Relaxed structures from a DFT study of interstitial H near the interface of amorphous Al2O3 on amorphous InGaZnO4

They can include metastable forms and reference structures, such as a clean host or a free molecule. Learned potentials proposed many of the starting structures, and made any amorphous part.

A periodic cell (Al52Ga20HIn20O158Zn20, net moment 1 μB), relaxed in r2SCAN:
271
Lattice="11 0 0 0 11 0 0 0 25.6374" pbc="T T T"
O 7.581 9.453 0.244
O 0.29 9.907 0.248
Ga 8.307 3.754 0.318
In 2.572 3.932 0.482
Zn 6.931 0.226 0.657
Zn 3.55 0.53 0.692
O 5.708 7.168 0.696
Ga 5.687 5.265 1.072
O 8.948 5.329 1.131
In 10.933 6.131 1.129
In 3.555 7.481 1.122
O 1.38 7.706 1.128
In 9.43 9.067 1.063
O 5.836 3.187 1.169
O 3.836 5.36 1.306
O 3.069 2.193 1.644
O 9.132 2.652 1.564
O 3.366 9.797 1.595
O 0.428 0.962 1.748
Zn 0.036 2.89 1.667
Zn 1.493 9.625 1.843
O 0.937 4.513 2.177
O 5.834 0.243 2.344
O 9.735 7.515 2.538
O 8.853 10.548 2.49
Ga 5.819 2.08 2.575
O 6.398 5.471 2.848
Zn 8.514 5.79 3.024
Ga 10.423 0.264 3.107
O 4.259 7.685 3.119
Ga 2.83 2.017 3.445
Zn 8.867 2.848 3.455
O 0.491 9.725 3.533
In 4.307 9.861 3.489
O 7.208 2.035 3.778
O 1.244 6.795 3.764
O 4.603 2.64 3.883
Ga 1.441 4.934 3.938
Zn 5.024 4.635 4.001
Ga 10.846 7.961 3.957
In 6.072 7.25 4.144
In 7.391 10.894 4.118
O 2.93 0.345 4.152
O 1.631 3.043 4.338
O 9.421 4.466 4.288
O 6.076 9.306 4.442
O 10.146 1.477 4.454
O 3.265 5.156 4.6
Zn 3.024 7.125 4.569
O 7.95 6.773 4.889
Zn 1.708 10.127 5.091
O 3.16 8.889 5.313
Ga 5.619 2.367 5.531
O 6.2 4.136 5.55
O 8.767 10.118 5.511
Zn 0.018 3.14 5.554
O 10.608 8.122 5.739
O 6.435 0.803 5.859
O 0.867 4.989 5.859
In 8.297 4.844 6.002
O 5.068 6.754 5.996
In 9.821 0.666 6.428
In 2.737 4.084 6.423
In 8.585 8.211 6.44
O 4.053 2.352 6.6
O 0.834 10.77 6.721
Zn 0.215 6.547 6.764
O 9.588 2.846 6.91
In 4.548 8.521 6.901
Zn 2.602 1.003 7.078
O 1.34 2.583 7.115
Zn 5.624 5.391 7.328
O 9.302 6.31 7.335
O 4.257 10.558 7.433
O 6.76 8.725 7.495
O 1.556 7.66 7.672
In 6.481 10.869 7.69
O 7.338 4.459 7.859
Ga 0.715 9.29 7.879
O 8.472 0.602 7.996
O 3.991 4.525 8.045
In 8.018 2.621 8.569
Ga 4.359 2.702 8.581
O 9.997 9.08 8.608
O 5.99 1.788 8.713
In 0.167 3.069 8.785
O 3.053 1.33 9.031
Zn 8.512 5.566 9.015
O 4.276 8.491 9.081
O 5.872 6.221 9.204
Ga 3.676 10.318 9.219
O 1.846 9.811 9.329
Zn 2.259 7.56 9.463
O 10.736 1.152 9.561
O 9.421 3.891 9.644
In 6.419 8.198 9.684
O 6.976 10.226 9.825
In 9.091 10.862 9.928
O 1.615 3.946 9.986
Zn 1.424 0.543 10.122
Ga 9.989 7.956 10.147
O 8.318 7.09 10.235
Ga 4.672 5.314 10.256
O 4.477 3.454 10.373
O 0.47 6.953 10.388
H 4.639 10.861 10.376
Zn 6.175 1.004 10.594
O 8.018 1.642 10.569
O 3.192 6.452 10.701
Ga 2.804 3.026 11.13
O 9.823 9.415 11.312
In 1.138 5.364 11.589
O 2.119 1.413 11.668
In 9.212 2.857 11.714
Ga 4.194 7.523 11.947
O 3.301 9.332 11.887
O 5.423 5.93 11.954
Zn 7.519 6.277 11.979
O 5.82 8.521 11.988
O 5.228 1.201 12.252
O 10.968 3.685 12.265
O 8.148 4.55 12.406
O 2.811 4.277 12.487
Zn 4.867 10.336 12.511
O 10.102 1.105 12.805
Ga 0.929 1.263 13.057
Ga 9.767 8.956 13.089
O 8.264 7.771 13.192
Ga 2.211 9.083 13.35
Zn 4.345 4.92 13.383
O 3.251 7.301 13.498
O 0.501 8.259 13.459
Ga 5.92 2.056 13.686
O 0.579 5.612 13.656
O 7.764 2.195 13.785
Ga 6.651 8.452 13.753
O 1.511 10.75 13.928
O 5.86 3.87 13.995
Al 0.067 3.991 14.064
Al 7.76 4.063 14.055
O 6.205 10.197 14.09
O 1.04 2.536 14.332
O 9.466 9.937 14.593
Al 0.618 6.966 14.685
In 9.288 1.073 14.794
O 9.446 3.792 14.844
O 7.474 5.579 15.037
O 3.094 9.212 15.095
O 5.722 7.603 15.219
O 4.124 5.686 15.337
Al 3.648 7.496 15.319
O 5.312 1.465 15.379
O 10.186 7.227 15.652
Al 1.945 10.433 15.665
Al 6.17 10.941 15.686
O 3.075 3.402 15.849
Al 5.829 5.675 15.808
O 1.974 6.773 15.752
Al 1.414 2.518 16.089
O 0.668 4.266 16.102
Al 2.454 5.047 16.092
Al 8.613 6.496 16.089
Al 9.814 8.978 16.054
O 7.817 0.304 16.23
O 2.256 0.995 16.317
Al 4.595 2.76 16.426
O 8.169 8.263 16.363
O 0.455 9.665 16.379
O 10.543 1.868 16.467
Al 9.829 3.571 16.666
O 5.749 4.098 16.775
O 5.513 9.755 16.803
Al 6.495 8.221 16.928
O 8.077 2.793 17.242
O 8.926 5.13 17.204
O 3.965 7.655 17.299
O 6.668 6.39 17.351
Al 7.283 4.304 17.626
O 2.721 10.151 17.695
Al 7.897 1.14 17.785
O 4.298 1.931 17.941
O 2.526 5.207 17.865
Al 4.182 9.302 17.861
O 1.541 2.575 18.07
Al 0.974 9.576 18.09
Al 2.633 1.049 18.154
Al 2.734 6.871 18.34
O 10.318 3.505 18.503
Al 10.886 1.784 18.649
Al 1.153 4.301 18.641
O 1.372 7.942 18.567
O 10.186 9.09 18.581
O 6.483 0.525 18.655
O 6.729 8.493 18.714
O 0.871 0.201 18.838
O 9.323 0.806 18.764
O 0.116 5.743 18.896
Al 7.198 6.782 19.145
Al 9.455 5.04 19.212
O 7.46 4.732 19.333
O 8.936 6.828 19.329
Al 10.692 7.433 19.282
Al 5.119 1.507 19.482
O 4.543 9.338 19.645
Al 9.475 10.297 19.671
Al 6.376 9.959 19.797
O 3.333 0.883 19.897
O 3.454 6.737 19.955
O 1.875 4.236 20.348
O 5.946 6.381 20.35
O 0.443 1.91 20.454
O 5.993 2.792 20.463
O 7.986 10.166 20.52
Al 0.973 0.194 20.727
Al 6.156 4.616 20.789
Al 4.84 7.754 20.752
O 5.563 0.343 20.886
O 9.765 4.703 20.943
O 2.065 9.749 20.86
O 0.104 7.471 21.012
Al 3.754 10.468 20.955
Al 2.947 5.466 21.063
O 10.44 10.37 21.099
Al 1.299 2.991 21.48
O 6.197 8.766 21.467
O 4.379 4.567 21.636
Al 6.6 1.644 21.829
Al 0.052 5.774 21.816
Al 1.665 8.163 21.784
O 3.614 8.222 22.027
Al 7.587 9.602 22.146
O 1.821 6.267 22.164
O 8.269 2.327 22.262
O 7.189 4.844 22.305
Al 8.875 4.183 22.393
O 1.004 0.468 22.542
O 2.696 2.451 22.503
O 0.426 3.961 22.637
O 3.866 10.918 22.766
Al 4.149 3.363 22.917
Al 10.611 10.238 22.885
O 6.978 0.085 23.015
O 9.058 9.069 22.999
O 5.614 2.391 23.131
O 9.78 5.931 23.093
Al 2.474 0.85 23.316
O 0.772 8.854 23.284
O 5.026 6.412 23.631
Al 6.584 5.74 23.718
Al 4.147 7.883 23.656
Al 5.344 10.8 23.749
Al 9.273 7.454 23.765
Al 8.712 1.716 23.887
O 10.006 0.525 24.2
O 9.316 3.535 24.216
O 7.579 7.148 24.208
Al 0.104 3.917 24.332
O 5.367 9.098 24.264
O 4.063 3.463 24.684
O 2.835 8.03 24.786
O 2.155 0.524 24.975
Al 5.715 2.621 25.023
Al 1.055 8.39 25.019
O 6.701 4.587 25.104
O 5.192 0.79 25.229
O 7.502 1.93 25.184
O 0.995 5.144 25.197
O 10.266 7.659 25.225
Al 6.557 8.196 25.229
O 0.607 2.572 25.351
Al 0.453 0.738 25.519

A periodic cell (Al52Ga20HIn20O158Zn20, charge +1), relaxed in r2SCAN:
271
Lattice="11 0 0 0 11 0 0 0 25.6374" pbc="T T T"
O 7.579 9.453 0.249
Ga 8.303 3.748 0.311
O 0.288 9.905 0.251
In 2.576 3.932 0.486
Zn 6.928 0.223 0.663
Zn 3.545 0.531 0.691
O 5.707 7.17 0.706
Ga 5.688 5.266 1.071
O 8.95 5.319 1.133
In 10.934 6.13 1.126
In 3.554 7.479 1.126
O 1.38 7.705 1.135
In 9.427 9.068 1.065
O 5.836 3.188 1.172
O 3.837 5.358 1.321
O 9.132 2.662 1.573
O 3.363 9.804 1.608
O 3.066 2.191 1.652
Zn 0.04 2.89 1.665
O 0.425 0.961 1.75
Zn 1.489 9.624 1.845
O 0.932 4.515 2.183
O 5.841 0.248 2.361
O 9.73 7.513 2.54
O 8.845 10.553 2.495
Ga 5.813 2.086 2.578
O 6.398 5.472 2.853
Zn 8.513 5.79 3.019
Ga 10.417 0.266 3.108
O 4.255 7.687 3.127
Ga 2.825 2.016 3.451
Zn 8.863 2.846 3.461
O 0.484 9.726 3.536
In 4.3 9.866 3.499
O 7.193 2.059 3.798
O 1.237 6.795 3.781
O 4.598 2.652 3.888
Ga 1.43 4.934 3.945
Zn 5.01 4.644 3.986
Ga 10.837 7.963 3.959
In 6.073 7.255 4.14
In 7.381 10.898 4.118
O 2.933 0.355 4.186
O 1.628 3.045 4.348
O 9.423 4.467 4.289
O 10.14 1.481 4.458
O 6.063 9.309 4.465
O 3.256 5.158 4.607
Zn 3.02 7.125 4.571
O 7.949 6.776 4.893
Zn 1.697 10.122 5.091
O 3.149 8.884 5.317
Ga 5.625 2.377 5.524
O 8.753 10.12 5.514
Zn 0.027 3.126 5.563
O 6.189 4.158 5.559
O 10.602 8.125 5.745
O 6.435 0.813 5.864
O 0.861 4.984 5.873
In 8.306 4.857 5.997
O 5.06 6.752 5.994
In 9.817 0.657 6.426
In 2.739 4.096 6.435
In 8.58 8.215 6.442
O 4.062 2.37 6.608
O 0.829 10.772 6.722
Zn 0.211 6.549 6.766
O 9.61 2.842 6.928
In 4.55 8.523 6.895
Zn 2.618 0.999 7.053
O 1.354 2.579 7.124
Zn 5.63 5.381 7.306
O 9.297 6.31 7.342
O 4.25 10.559 7.423
O 6.756 8.723 7.497
O 1.55 7.663 7.672
In 6.48 10.867 7.683
O 7.34 4.45 7.85
Ga 0.707 9.291 7.876
O 8.47 0.602 7.999
O 3.997 4.535 8.065
In 8.012 2.612 8.575
Ga 4.355 2.694 8.583
O 9.988 9.081 8.607
O 5.987 1.781 8.717
In 0.155 3.07 8.784
O 3.045 1.317 9.019
Zn 8.502 5.561 9.015
O 4.274 8.497 9.079
O 5.873 6.216 9.182
Ga 3.664 10.319 9.208
O 1.838 9.809 9.33
Zn 2.249 7.568 9.461
O 10.721 1.163 9.583
O 9.401 3.885 9.652
In 6.418 8.196 9.681
O 6.967 10.225 9.82
In 9.086 10.857 9.93
O 1.599 3.946 9.992
Zn 1.415 0.545 10.116
Ga 9.981 7.955 10.143
Ga 4.647 5.304 10.212
O 8.31 7.086 10.233
O 4.464 3.443 10.373
O 0.464 6.953 10.379
H 4.641 10.874 10.36
Zn 6.161 0.984 10.588
O 7.999 1.632 10.577
O 3.189 6.454 10.687
Ga 2.794 3.03 11.136
O 9.813 9.411 11.311
In 1.132 5.373 11.59
O 2.116 1.412 11.661
In 9.206 2.835 11.722
O 5.421 5.91 11.921
Ga 4.203 7.513 11.934
O 3.317 9.33 11.88
Zn 7.516 6.278 11.978
O 5.832 8.504 11.987
O 5.228 1.186 12.251
O 10.947 3.696 12.274
O 8.155 4.553 12.405
O 2.801 4.285 12.49
Zn 4.876 10.322 12.531
O 10.109 1.097 12.802
Ga 0.936 1.252 13.057
Ga 9.77 8.952 13.089
O 8.271 7.762 13.194
Ga 2.219 9.085 13.343
Zn 4.353 4.909 13.367
O 0.509 8.262 13.448
O 3.259 7.304 13.487
O 0.569 5.62 13.646
Ga 5.934 2.046 13.675
O 7.778 2.195 13.771
Ga 6.663 8.446 13.76
O 1.524 10.747 13.927
O 5.871 3.864 13.967
Al 0.071 4 14.083
Al 7.765 4.063 14.058
O 6.215 10.192 14.09
O 1.045 2.537 14.32
O 9.469 9.933 14.592
Al 0.621 6.972 14.678
In 9.292 1.066 14.796
O 9.443 3.796 14.846
O 7.473 5.58 15.035
O 3.107 9.212 15.084
O 5.724 7.603 15.22
O 4.13 5.684 15.318
Al 3.658 7.497 15.315
O 5.321 1.467 15.369
O 1.982 6.774 15.737
O 10.194 7.229 15.651
Al 1.958 10.43 15.667
Al 6.174 10.941 15.688
O 3.08 3.403 15.84
Al 5.831 5.685 15.812
Al 1.418 2.518 16.082
O 0.672 4.269 16.073
Al 2.458 5.048 16.081
Al 8.621 6.495 16.08
Al 9.819 8.979 16.058
O 7.821 0.307 16.23
O 2.262 0.998 16.31
Al 4.599 2.759 16.419
O 8.173 8.259 16.359
O 0.462 9.664 16.373
O 10.547 1.872 16.455
Al 9.823 3.568 16.667
O 5.753 4.098 16.762
O 5.518 9.754 16.804
Al 6.502 8.223 16.933
O 8.08 2.797 17.242
O 8.93 5.135 17.204
O 3.966 7.654 17.293
O 6.666 6.389 17.355
Al 7.282 4.31 17.624
O 2.724 10.149 17.683
Al 7.9 1.143 17.785
O 4.303 1.931 17.934
O 2.519 5.209 17.855
Al 4.186 9.3 17.861
Al 2.639 1.05 18.148
O 1.543 2.577 18.062
Al 0.977 9.577 18.084
Al 2.736 6.871 18.337
O 10.325 3.507 18.498
Al 1.161 4.296 18.647
O 1.371 7.94 18.562
O 10.185 9.091 18.57
O 6.487 0.527 18.654
Al 10.892 1.783 18.651
O 6.737 8.494 18.717
O 0.878 0.201 18.834
O 9.329 0.807 18.76
O 0.121 5.739 18.914
Al 7.199 6.782 19.148
Al 9.452 5.035 19.217
O 7.464 4.735 19.333
O 8.942 6.828 19.333
Al 10.692 7.436 19.272
Al 5.122 1.51 19.477
O 4.546 9.338 19.643
Al 9.476 10.297 19.667
Al 6.38 9.961 19.798
O 3.336 0.886 19.889
O 3.456 6.736 19.951
O 1.882 4.231 20.348
O 5.947 6.382 20.352
O 0.447 1.909 20.452
O 5.992 2.795 20.463
O 7.99 10.17 20.522
Al 0.978 0.191 20.724
Al 6.154 4.617 20.792
Al 4.841 7.756 20.754
O 5.564 0.345 20.884
O 9.762 4.696 20.948
O 2.076 9.75 20.86
O 0.112 7.467 21.007
Al 3.763 10.478 20.952
Al 2.953 5.465 21.058
O 10.45 10.356 21.092
Al 1.305 2.986 21.483
O 6.197 8.77 21.467
O 4.379 4.569 21.642
Al 6.598 1.645 21.829
Al 0.048 5.76 21.823
Al 1.678 8.173 21.789
O 3.614 8.21 22.032
O 1.815 6.27 22.15
Al 7.588 9.604 22.148
O 8.267 2.325 22.261
O 7.186 4.844 22.308
Al 8.865 4.173 22.396
O 1.004 0.467 22.539
O 2.699 2.447 22.505
O 0.436 3.966 22.637
O 3.869 10.916 22.766
Al 4.149 3.362 22.922
Al 10.612 10.236 22.882
O 6.981 0.087 23.019
O 9.061 9.067 22.997
O 5.614 2.389 23.134
O 9.778 5.933 23.092
Al 2.474 0.845 23.316
O 0.774 8.852 23.283
O 5.024 6.409 23.646
Al 6.584 5.741 23.721
Al 4.149 7.883 23.662
Al 9.271 7.454 23.769
Al 5.346 10.8 23.753
Al 8.707 1.706 23.883
O 10.006 0.521 24.198
O 9.317 3.531 24.212
O 7.578 7.148 24.214
Al 0.105 3.913 24.332
O 5.367 9.098 24.268
O 4.063 3.461 24.689
O 2.834 8.029 24.791
O 2.152 0.519 24.974
Al 5.713 2.619 25.025
Al 1.055 8.39 25.022
O 6.702 4.587 25.107
O 5.194 0.788 25.237
O 7.504 1.931 25.19
O 0.997 5.139 25.199
O 10.267 7.657 25.228
Al 6.556 8.196 25.233
O 0.605 2.569 25.353
Al 0.45 0.736 25.518

A periodic cell (Al52Ga20HIn20O158Zn20, charge +1), relaxed in r2SCAN:
271
Lattice="11 0 0 0 11 0 0 0 25.6374" pbc="T T T"
O 7.575 9.487 0.226
O 0.277 9.919 0.24
Ga 8.303 3.748 0.31
In 2.578 3.953 0.503
Zn 6.934 0.253 0.678
Zn 3.545 0.549 0.678
O 5.709 7.195 0.658
In 9.412 9.094 1.047
Ga 5.698 5.308 1.067
O 8.979 5.323 1.088
In 3.585 7.523 1.078
O 1.397 7.725 1.133
O 5.848 3.232 1.171
In 10.956 6.145 1.154
O 3.845 5.392 1.326
O 9.086 2.661 1.614
Zn 10.991 2.896 1.639
O 3.338 9.84 1.626
O 0.409 0.971 1.745
O 3.081 2.2 1.659
Zn 1.462 9.648 1.837
O 0.935 4.477 2.177
O 5.831 0.288 2.366
O 9.642 7.542 2.523
O 8.8 10.593 2.483
Ga 5.797 2.122 2.566
O 6.407 5.565 2.856
Zn 8.459 5.804 2.94
Ga 10.371 0.31 3.093
O 4.312 7.721 3.084
Ga 2.845 2.028 3.456
Zn 8.862 2.883 3.512
O 0.403 9.732 3.499
In 4.271 9.904 3.512
O 1.055 6.723 3.7
O 7.159 2.111 3.821
O 4.601 2.7 3.884
Zn 4.99 4.709 3.953
Ga 1.341 4.885 3.967
Ga 10.729 7.98 3.955
In 7.385 10.931 4.134
Zn 2.878 7.127 4.239
O 2.913 0.391 4.26
O 9.376 4.556 4.261
In 6.056 7.335 4.261
O 1.635 3.028 4.367
O 10.116 1.467 4.503
O 6.025 9.401 4.494
O 3.213 5.205 4.563
O 7.945 6.91 4.993
O 2.953 8.831 5.118
Zn 1.571 10.156 5.051
Ga 5.754 2.453 5.472
O 6.189 4.264 5.516
O 8.758 10.092 5.52
Zn 0.123 2.98 5.647
O 10.652 8.146 5.753
O 6.622 0.93 5.942
O 0.861 4.943 5.911
In 8.292 5.005 5.959
O 5.092 6.83 6.106
In 2.802 4.09 6.384
In 9.801 0.56 6.514
O 4.17 2.383 6.561
In 8.666 8.249 6.576
Zn 0.282 6.576 6.72
O 0.869 10.755 6.772
In 3.928 8.314 6.885
Zn 2.769 0.969 6.951
O 9.728 2.661 7.024
O 1.509 2.559 7.163
O 4.2 10.422 7.228
Zn 5.669 5.391 7.338
O 9.4 6.331 7.395
O 1.747 7.726 7.618
In 6.413 10.84 7.649
O 7.434 4.435 7.787
O 7.048 8.828 7.812
Ga 0.861 9.342 7.992
O 4.016 4.538 8.057
O 8.458 0.426 8.168
In 8.098 2.566 8.519
Ga 4.418 2.719 8.515
O 6.082 1.879 8.634
O 10.161 9.082 8.675
In 0.224 3.117 8.753
O 3.336 1.19 9.021
Zn 8.515 5.54 9.026
O 4.179 8.348 8.999
Ga 3.903 10.279 9.093
O 5.962 6.115 9.256
O 2.015 9.842 9.447
O 10.906 1.169 9.474
Zn 2.306 7.425 9.477
In 6.28 8.151 9.64
O 9.434 3.842 9.655
O 5.657 10.396 9.849
Zn 1.646 0.712 9.969
O 1.681 3.909 10.006
In 9.374 10.943 10.039
O 8.329 7.084 10.242
Ga 10.009 7.904 10.152
Ga 4.739 5.228 10.283
O 4.54 3.375 10.376
O 0.52 6.914 10.373
Zn 6.091 1.324 10.546
O 8.05 1.518 10.584
O 3.265 6.367 10.733
H 2.644 9.649 11.089
Ga 2.871 3.025 11.199
O 9.777 9.363 11.327
In 1.136 5.294 11.611
O 2.19 1.392 11.665
In 9.195 2.826 11.733
O 3.233 9.412 11.837
O 5.482 5.823 12.013
Zn 7.593 6.259 11.978
Ga 4.281 7.305 12.016
O 5.778 8.465 11.982
O 5.204 1.204 12.229
O 10.975 3.617 12.275
Zn 5.088 10.314 12.284
O 8.142 4.514 12.407
O 2.819 4.257 12.536
O 10.124 1.01 12.72
Ga 0.944 1.238 13.012
Ga 9.777 8.95 13.128
O 8.267 7.768 13.192
O 0.511 8.242 13.449
Ga 2.226 9.067 13.42
Zn 4.361 4.773 13.462
O 3.272 7.404 13.492
O 0.508 5.601 13.632
Ga 5.95 1.974 13.692
O 7.8 2.141 13.733
Ga 6.673 8.428 13.801
O 1.534 10.739 13.923
O 5.891 3.781 14.026
Al 0.065 3.96 14.08
Al 7.757 4.032 14.06
O 6.247 10.187 14.052
O 0.989 2.465 14.334
O 9.492 9.923 14.63
Al 0.595 6.942 14.682
In 9.328 1.052 14.78
O 9.43 3.748 14.846
O 7.469 5.572 15.023
O 3.115 9.222 15.129
O 5.72 7.6 15.226
O 4.138 5.686 15.317
Al 3.659 7.498 15.34
O 5.321 1.427 15.38
O 1.982 6.757 15.704
O 10.189 7.224 15.674
Al 1.962 10.446 15.678
Al 6.189 10.911 15.674
O 3.087 3.396 15.814
Al 5.836 5.678 15.827
O 0.675 4.256 16.038
Al 1.417 2.51 16.08
Al 2.458 5.038 16.075
Al 8.609 6.487 16.087
Al 9.829 8.976 16.122
O 7.829 0.294 16.218
O 2.278 1.004 16.319
O 8.163 8.257 16.346
Al 4.603 2.745 16.414
O 0.483 9.665 16.376
O 10.545 1.856 16.478
Al 9.806 3.546 16.671
O 5.748 4.095 16.775
O 5.522 9.738 16.794
Al 6.507 8.217 16.948
O 8.07 2.779 17.242
O 8.916 5.114 17.192
O 3.958 7.649 17.296
O 6.669 6.389 17.353
Al 7.279 4.288 17.636
O 2.734 10.159 17.7
Al 7.895 1.124 17.778
O 2.517 5.206 17.845
O 4.303 1.939 17.938
Al 4.189 9.299 17.86
O 1.544 2.583 18.058
Al 0.995 9.581 18.087
Al 2.643 1.058 18.158
Al 2.733 6.864 18.348
O 10.318 3.503 18.494
O 10.174 9.087 18.523
O 6.479 0.515 18.648
Al 10.885 1.78 18.639
O 1.373 7.941 18.559
Al 1.16 4.298 18.651
O 6.739 8.489 18.722
O 0.873 0.204 18.83
O 9.323 0.799 18.755
O 0.119 5.739 18.881
Al 9.459 5.037 19.211
Al 7.203 6.775 19.153
O 7.464 4.735 19.335
O 8.943 6.827 19.311
Al 10.695 7.428 19.265
Al 5.121 1.507 19.481
O 4.55 9.337 19.64
Al 9.476 10.287 19.654
Al 6.379 9.96 19.803
O 3.339 0.886 19.895
O 3.458 6.733 19.955
O 0.446 1.917 20.444
O 1.879 4.242 20.35
O 5.947 6.382 20.351
O 5.992 2.797 20.459
O 7.993 10.164 20.515
Al 0.973 0.2 20.719
Al 6.151 4.618 20.796
Al 4.845 7.758 20.752
O 2.064 9.756 20.847
O 5.569 0.346 20.886
O 9.77 4.709 20.941
O 0.105 7.475 20.994
Al 3.755 10.466 20.956
Al 2.949 5.471 21.073
O 10.448 10.358 21.078
Al 1.295 2.996 21.482
O 6.201 8.772 21.467
O 4.379 4.57 21.644
Al 6.6 1.655 21.825
Al 0.055 5.783 21.814
Al 1.66 8.173 21.773
O 3.613 8.248 22.011
Al 7.59 9.613 22.146
O 1.823 6.283 22.163
O 8.266 2.341 22.254
O 7.19 4.855 22.304
Al 8.874 4.193 22.392
O 0.996 0.472 22.533
O 2.69 2.457 22.506
O 0.433 3.977 22.639
O 3.865 10.932 22.766
Al 4.141 3.367 22.924
Al 10.607 10.242 22.871
O 6.989 0.103 23.014
O 9.062 9.08 22.997
O 5.608 2.393 23.133
O 9.787 5.94 23.092
Al 2.466 0.854 23.31
O 0.767 8.859 23.275
O 5.029 6.445 23.607
Al 4.15 7.916 23.637
Al 6.583 5.763 23.709
Al 5.349 10.836 23.748
Al 9.283 7.463 23.766
Al 8.706 1.723 23.875
O 10 0.533 24.191
O 9.316 3.542 24.209
O 7.584 7.169 24.197
Al 0.103 3.94 24.334
O 5.365 9.13 24.254
O 4.06 3.479 24.692
O 2.837 8.065 24.773
O 2.145 0.536 24.971
Al 5.716 2.65 25.023
Al 1.05 8.402 25.012
O 6.698 4.612 25.097
O 5.197 0.814 25.24
O 7.504 1.956 25.185
O 1.005 5.155 25.211
O 10.273 7.667 25.231
Al 6.563 8.227 25.202
O 0.588 2.583 25.35
Al 0.44 0.751 25.505
